Relaxed structures from a DFT study of perovskite CaHfO3; (111) film at +2% biaxial strain

They can include metastable forms, forms that only their symmetry keeps from distorting, and reference structures, such as a clean host or a free molecule. Many lattices were held, and may come from another functional. Learned potentials proposed many of the starting structures, and made any amorphous part.

A crystal, started in the perovskite structure (CaHfO3), relaxed in PBEsol while clamped as a (111) film:
{"group": "P2_1/c", "cell": {"a": 5.55, "b": 5.733, "c": 9.61, "beta": 123.24}, "sites": [["Ca", "4e", 0.2674, 0.5499, 0.7536], ["Hf", "2b", 0.5, 0, 0], ["Hf", "2c", 0, 0, 0.5], ["O", "4e", 0.1481, 0.5385, 0.2516], ["O", "4e", 0.2562, 0.2029, 0.0576], ["O", "4e", 0.3547, 0.7, 0.0538]]}

A crystal, started in the perovskite structure (CaHfO3), relaxed in r2SCAN+rVV10 while clamped as a (111) film:
{"group": "P2_1/c", "cell": {"a": 5.554, "b": 5.736, "c": 9.616, "beta": 123.26}, "sites": [["Ca", "4e", 0.2667, 0.5498, 0.7534], ["Hf", "2b", 0.5, 0, 0], ["Hf", "2c", 0, 0, 0.5], ["O", "4e", 0.1496, 0.5375, 0.2516], ["O", "4e", 0.2545, 0.2026, 0.0564], ["O", "4e", 0.354, 0.6998, 0.0529]]}

A crystal, started in the perovskite structure (CaHfO3), relaxed in LDA while clamped as a (111) film:
{"group": "P2_1/c", "cell": {"a": 5.495, "b": 5.68, "c": 9.512, "beta": 123.2}, "sites": [["Ca", "4e", 0.2688, 0.5521, 0.7539], ["Hf", "2b", 0.5, 0, 0], ["Hf", "2c", 0, 0, 0.5], ["O", "4e", 0.1452, 0.5402, 0.2518], ["O", "4e", 0.2573, 0.2022, 0.0597], ["O", "4e", 0.3574, 0.6989, 0.0555]]}
